Relaxed structures: Fm-3m Pt(111) on F-43m CdS(111)B

9 cells of Pt(111) on 4 of CdS(111)B, with [1-10] along [10-1]; the film is strained by −0.7% and −0.7% in the plane and +1.1% along its normal. The learned potential PET-MAD placed the film on the substrate, for up to three pairs of terminations. DFT then relaxed up to 6 Å on each side of the interface, with the rest of the substrate held and the rest of the film rigid, and the same atoms of each slab alone.

The interface (28 Cd, 54 Pt and 28 S atoms), relaxed in r2SCAN+rVV10:
110
Lattice="8.2902 0 0 4.1451 7.1795 0 0 0 50.4" pbc="T T F"
S 10.378 5.998 7.249
Cd 10.381 3.837 8.744
Cd 8.52 7.063 8.726
Cd 12.243 7.073 8.71
S 2.08 1.205 9.334
Cd 6.222 3.586 9.732
S 6.234 1.19 9.906
S 4.164 4.809 9.931
S 8.297 4.798 9.905
Cd 2.069 1.193 12.02
Cd 6.217 1.194 12.419
Cd 4.143 4.784 12.437
Cd 8.292 4.792 12.42
S 4.145 2.393 13.167
S 8.29 2.393 13.167
S 6.218 5.983 13.167
S 10.363 5.983 13.167
Cd 4.145 2.393 15.705
Cd 8.29 2.393 15.705
Cd 6.218 5.983 15.705
Cd 10.363 5.983 15.705
S 0 0 16.552
S 4.145 0 16.552
S 2.073 3.59 16.552
S 6.218 3.59 16.552
Cd 0 0 19.09
Cd 4.145 0 19.09
Cd 2.073 3.59 19.09
Cd 6.218 3.59 19.09
S 2.072 1.197 19.936
S 6.218 1.197 19.936
S 4.145 4.786 19.936
S 8.29 4.786 19.936
Cd 2.072 1.197 22.474
Cd 6.218 1.197 22.474
Cd 4.145 4.786 22.474
Cd 8.29 4.786 22.474
S 4.145 2.393 23.32
S 8.29 2.393 23.32
S 6.218 5.983 23.32
S 10.363 5.983 23.32
Cd 4.136 2.388 25.83
Cd 8.297 2.386 25.832
Cd 6.216 5.993 25.832
Cd 10.362 5.982 25.941
S 6.215 3.588 26.573
S 0.031 0.018 26.734
S 4.107 0.019 26.733
S 2.07 3.547 26.733
Cd 6.22 3.591 29.112
Cd 0.481 0.277 29.208
Cd 3.669 0.294 29.206
Cd 2.09 3.028 29.205
S 8.395 4.846 29.647
S 6.221 1.085 29.669
S 4.05 4.844 29.67
Pt 2.064 1.19 31.242
Pt 4.832 1.22 31.628
Pt 7.588 1.214 31.624
Pt 3.474 3.573 31.628
Pt 8.959 3.581 31.593
Pt 4.846 5.963 31.624
Pt 7.582 5.966 31.593
Pt 6.216 3.588 31.904
Pt 10.365 5.983 31.88
Pt 3.425 1.978 33.82
Pt 8.979 1.989 33.8
Pt 6.212 6.781 33.8
Pt 10.346 4.358 34.033
Pt 8.947 6.781 34.033
Pt 11.757 6.788 34.036
Pt 6.204 1.962 34.072
Pt 4.801 4.392 34.072
Pt 7.61 4.394 34.061
Pt 0.701 0.406 36.2
Pt 3.416 0.399 36.204
Pt 2.053 2.76 36.205
Pt 6.207 0.39 36.3
Pt 4.8 2.772 36.29
Pt 7.607 2.775 36.283
Pt 3.441 5.182 36.299
Pt 6.206 5.202 36.283
Pt 8.973 5.181 36.308
Pt 2.088 1.207 38.535
Pt 4.851 1.207 38.535
Pt 7.615 1.207 38.535
Pt 3.47 3.6 38.535
Pt 6.233 3.6 38.535
Pt 8.997 3.6 38.535
Pt 4.851 5.993 38.535
Pt 7.615 5.993 38.535
Pt 10.378 5.993 38.535
Pt 3.471 2.005 40.81
Pt 6.234 2.005 40.81
Pt 8.997 2.005 40.81
Pt 4.852 4.398 40.81
Pt 7.616 4.398 40.81
Pt 10.379 4.398 40.81
Pt 6.234 6.791 40.81
Pt 8.997 6.791 40.81
Pt 11.761 6.791 40.81
Pt 0.707 0.405 43.123
Pt 3.471 0.405 43.123
Pt 6.234 0.405 43.123
Pt 2.089 2.799 43.123
Pt 4.853 2.799 43.123
Pt 7.616 2.799 43.123
Pt 3.471 5.192 43.123
Pt 6.234 5.192 43.123
Pt 8.998 5.192 43.123

The slab of F-43m CdS(111)B alone (28 Cd and 28 S atoms), relaxed in r2SCAN+rVV10:
56
Lattice="8.2902 0 0 4.1451 7.1795 0 0 0 36" pbc="T T F"
S 10.378 5.998 6.529
Cd 10.381 3.837 8.024
Cd 8.52 7.063 8.006
Cd 12.243 7.073 7.99
S 2.08 1.205 8.614
Cd 6.222 3.586 9.012
S 6.234 1.19 9.187
S 4.164 4.809 9.211
S 8.297 4.798 9.185
Cd 2.069 1.193 11.3
Cd 6.217 1.194 11.699
Cd 4.143 4.784 11.717
Cd 8.292 4.792 11.7
S 4.145 2.393 12.447
S 8.29 2.393 12.447
S 6.218 5.983 12.447
S 10.363 5.983 12.447
Cd 4.145 2.393 14.986
Cd 8.29 2.393 14.986
Cd 6.218 5.983 14.986
Cd 10.363 5.983 14.986
S 0 0 15.832
S 4.145 0 15.832
S 2.073 3.59 15.832
S 6.218 3.59 15.832
Cd 0 0 18.37
Cd 4.145 0 18.37
Cd 2.073 3.59 18.37
Cd 6.218 3.59 18.37
S 2.072 1.197 19.216
S 6.218 1.197 19.216
S 4.145 4.786 19.216
S 8.29 4.786 19.216
Cd 2.072 1.197 21.755
Cd 6.218 1.197 21.755
Cd 4.145 4.786 21.755
Cd 8.29 4.786 21.755
S 4.145 2.393 22.601
S 8.29 2.393 22.601
S 6.218 5.983 22.601
S 10.363 5.983 22.601
Cd 4.152 2.395 25.137
Cd 8.269 2.395 25.137
Cd 6.212 5.957 25.137
Cd 10.358 5.976 25.12
S 6.209 3.58 25.942
S 0.008 0 25.99
S 4.122 0 25.987
S 2.064 3.566 25.99
Cd 6.202 3.574 28.497
Cd 10.346 4.05 28.477
Cd 8.685 6.929 28.473
Cd 12.014 6.928 28.473
S 6.204 1.241 29.477
S 4.183 4.74 29.478
S 8.219 4.742 29.477

The strained slab of Fm-3m Pt(111) alone (54 Pt atoms), relaxed in r2SCAN+rVV10:
54
Lattice="8.2902 0 0 4.1451 7.1795 0 0 0 25.6" pbc="T T F"
Pt 1.815 1.05 7.092
Pt 4.578 1.05 7.093
Pt 7.342 1.05 7.093
Pt 3.197 3.443 7.092
Pt 5.96 3.443 7.093
Pt 8.723 3.443 7.092
Pt 4.578 5.837 7.093
Pt 7.342 5.837 7.092
Pt 10.105 5.837 7.092
Pt 3.286 1.898 9.403
Pt 6.049 1.898 9.403
Pt 8.813 1.898 9.403
Pt 4.668 4.291 9.403
Pt 7.431 4.291 9.403
Pt 10.194 4.291 9.403
Pt 6.049 6.684 9.403
Pt 8.813 6.684 9.403
Pt 11.576 6.684 9.403
Pt 0.599 0.345 11.668
Pt 3.362 0.345 11.668
Pt 6.126 0.345 11.668
Pt 1.98 2.738 11.668
Pt 4.744 2.738 11.668
Pt 7.507 2.738 11.668
Pt 3.362 5.131 11.668
Pt 6.126 5.131 11.668
Pt 8.889 5.131 11.668
Pt 2.074 1.196 13.936
Pt 4.838 1.196 13.936
Pt 7.601 1.196 13.936
Pt 3.456 3.589 13.936
Pt 6.219 3.589 13.936
Pt 8.983 3.589 13.936
Pt 4.838 5.982 13.936
Pt 7.601 5.982 13.936
Pt 10.364 5.982 13.936
Pt 3.457 1.994 16.211
Pt 6.22 1.994 16.211
Pt 8.983 1.994 16.211
Pt 4.838 4.387 16.211
Pt 7.602 4.387 16.211
Pt 10.365 4.387 16.211
Pt 6.22 6.78 16.211
Pt 8.983 6.78 16.211
Pt 11.747 6.78 16.211
Pt 0.693 0.395 18.524
Pt 3.457 0.395 18.524
Pt 6.22 0.395 18.524
Pt 2.075 2.788 18.524
Pt 4.838 2.788 18.524
Pt 7.602 2.788 18.524
Pt 3.457 5.181 18.524
Pt 6.22 5.181 18.524
Pt 8.984 5.181 18.524

The interface (28 Cd, 54 Pt and 28 S atoms), relaxed in r2SCAN+rVV10:
110
Lattice="8.2902 0 0 4.1451 7.1795 0 0 0 48" pbc="T T F"
Cd 8.303 2.574 6.722
Cd 6.391 5.914 6.722
Cd 10.241 5.922 6.724
S 4.167 0.237 6.819
S 2.272 3.5 6.813
S 6.047 3.499 6.808
S 0.025 0.014 6.852
Cd 4.156 0.038 9.348
Cd 2.108 3.583 9.341
Cd 6.196 3.582 9.338
Cd 0.013 0.009 9.423
S 2.083 1.206 10.239
S 6.23 1.205 10.238
S 4.154 4.795 10.238
S 8.297 4.792 10.196
Cd 2.072 1.197 12.757
Cd 6.218 1.197 12.757
Cd 4.145 4.786 12.757
Cd 8.29 4.786 12.757
S 4.145 2.393 13.603
S 8.29 2.393 13.603
S 6.218 5.983 13.603
S 10.363 5.983 13.603
Cd 4.145 2.393 16.141
Cd 8.29 2.393 16.141
Cd 6.218 5.983 16.141
Cd 10.363 5.983 16.141
S 0 0 16.987
S 4.145 0 16.987
S 2.073 3.59 16.987
S 6.218 3.59 16.987
Cd 0 0 19.526
Cd 4.145 0 19.526
Cd 2.073 3.59 19.526
Cd 6.218 3.59 19.526
S 2.072 1.197 20.372
S 6.218 1.197 20.372
S 4.145 4.786 20.372
S 8.29 4.786 20.372
Cd 2.072 1.197 22.91
Cd 6.218 1.197 22.91
Cd 4.145 4.786 22.91
Cd 8.29 4.786 22.91
S 8.323 2.367 23.589
S 6.211 6.025 23.589
S 4.113 2.375 23.826
S 10.356 5.979 23.96
Cd 8.393 2.093 26.04
S 6.276 3.623 25.975
Cd 6.011 6.222 26.04
Cd 10.293 5.942 26.561
Cd 4.35 2.511 26.992
S 10.255 3.416 27.254
S 8.087 7.172 27.255
S 12.403 7.16 27.354
Cd 7.605 4.39 27.861
Pt 3.431 0.342 29.533
Pt 2.013 2.799 29.533
Pt 0.606 0.348 29.58
Pt 4.773 2.754 29.759
Pt 6.156 0.38 29.93
Pt 7.514 2.71 29.947
Pt 3.408 5.139 29.93
Pt 6.105 5.15 29.948
Pt 8.966 5.175 29.995
Pt 2.031 1.171 31.764
Pt 4.765 1.166 32.137
Pt 3.393 3.541 32.137
Pt 7.588 1.159 32.185
Pt 8.955 3.542 32.172
Pt 6.153 3.551 32.21
Pt 4.799 5.99 32.185
Pt 7.546 5.982 32.171
Pt 10.331 5.963 32.225
Pt 3.406 1.966 34.366
Pt 6.187 1.973 34.449
Pt 8.982 1.968 34.396
Pt 4.803 4.37 34.449
Pt 10.341 4.368 34.447
Pt 6.196 6.793 34.395
Pt 8.954 6.771 34.446
Pt 7.578 4.375 34.458
Pt 11.731 6.772 34.458
Pt 0.722 0.417 36.7
Pt 3.485 0.417 36.7
Pt 6.249 0.417 36.7
Pt 2.104 2.81 36.7
Pt 4.867 2.81 36.7
Pt 7.63 2.81 36.7
Pt 3.485 5.203 36.7
Pt 6.249 5.203 36.7
Pt 9.012 5.203 36.7
Pt 2.104 1.214 38.974
Pt 4.868 1.214 38.974
Pt 7.631 1.214 38.974
Pt 3.486 3.608 38.974
Pt 6.249 3.608 38.974
Pt 9.013 3.608 38.974
Pt 4.868 6.001 38.974
Pt 7.631 6.001 38.974
Pt 10.394 6.001 38.974
Pt 3.486 2.008 41.287
Pt 6.25 2.008 41.287
Pt 9.013 2.008 41.287
Pt 4.868 4.401 41.287
Pt 7.631 4.401 41.287
Pt 10.395 4.401 41.287
Pt 6.25 6.795 41.287
Pt 9.013 6.795 41.287
Pt 11.776 6.795 41.287

The slab of F-43m CdS(111)B alone (28 Cd and 28 S atoms), relaxed in r2SCAN+rVV10:
56
Lattice="8.2902 0 0 4.1451 7.1795 0 0 0 34.56" pbc="T T F"
Cd 8.303 2.574 6.583
Cd 6.391 5.914 6.582
Cd 10.241 5.922 6.585
S 0.025 0.014 6.713
S 4.167 0.237 6.68
S 2.272 3.5 6.673
S 6.047 3.499 6.669
Cd 4.156 0.038 9.209
Cd 2.108 3.583 9.202
Cd 6.196 3.582 9.199
Cd 0.013 0.009 9.284
S 2.083 1.206 10.099
S 6.23 1.205 10.098
S 4.154 4.795 10.098
S 8.297 4.792 10.057
Cd 2.072 1.197 12.617
Cd 6.218 1.197 12.617
Cd 4.145 4.786 12.617
Cd 8.29 4.786 12.617
S 4.145 2.393 13.463
S 8.29 2.393 13.463
S 6.218 5.983 13.463
S 10.363 5.983 13.463
Cd 4.145 2.393 16.001
Cd 8.29 2.393 16.001
Cd 6.218 5.983 16.001
Cd 10.363 5.983 16.001
S 0 0 16.848
S 4.145 0 16.848
S 2.073 3.59 16.848
S 6.218 3.59 16.848
Cd 0 0 19.386
Cd 4.145 0 19.386
Cd 2.073 3.59 19.386
Cd 6.218 3.59 19.386
S 2.072 1.197 20.232
S 6.218 1.197 20.232
S 4.145 4.786 20.232
S 8.29 4.786 20.232
Cd 2.072 1.197 22.77
Cd 6.218 1.197 22.77
Cd 4.145 4.786 22.77
Cd 8.29 4.786 22.77
S 8.288 2.391 23.554
S 6.215 5.982 23.554
S 10.362 5.983 23.552
S 4.143 2.391 23.75
Cd 8.287 2.197 26.058
Cd 6.049 6.072 26.059
Cd 10.519 6.071 26.057
Cd 4.143 2.388 26.345
S 6.293 3.63 27.016
S 10.274 3.63 27.011
S 8.283 7.077 27.012
S 12.427 7.172 27.172
Cd 8.285 4.779 28.009
